Relaxed crystal structures

Cu4CdZnSn2S8 (P-42m), relaxed in r2SCAN+rVV10:
{"group": "P-42m", "cell": {"a": 5.465, "c": 10.845}, "sites": [["Cu", "4m", 0, 0.5, 0.256], ["Cd", "1a", 0, 0, 0], ["Zn", "1b", 0.5, 0.5, 0.5], ["Sn", "1c", 0, 0, 0.5], ["Sn", "1d", 0.5, 0.5, 0], ["S", "4n", 0.2566, 0.2566, 0.1424], ["S", "4n", 0.2562, 0.2562, 0.6306]]}

Cu2CdSnSeS3 (Cm), relaxed in r2SCAN+rVV10:
{"group": "Cm", "cell": {"a": 7.949, "b": 7.95, "c": 6.757, "beta": 125.68}, "sites": [["Cu", "4b", 0, 0.2354, 0], ["Cd", "2a", 0.4927, 0, 0.4776], ["Sn", "2a", 0.987, 0, 0.4844], ["Se", "2a", 0.38, 0, 0.7741], ["S", "2a", 0.8855, 0, 0.7625], ["S", "4b", 0.3519, 0.2593, 0.2071]]}

Cu2CdSnTeSe3 (Cm), relaxed in r2SCAN+rVV10:
{"group": "Cm", "cell": {"a": 8.385, "b": 8.365, "c": 7.141, "beta": 125.45}, "sites": [["Cu", "4b", 0, 0.237, 0], ["Cd", "2a", 0.4948, 0, 0.4763], ["Sn", "2a", 0.98, 0, 0.4839], ["Te", "2a", 0.383, 0, 0.777], ["Se", "2a", 0.8825, 0, 0.7668], ["Se", "4b", 0.352, 0.257, 0.2074]]}
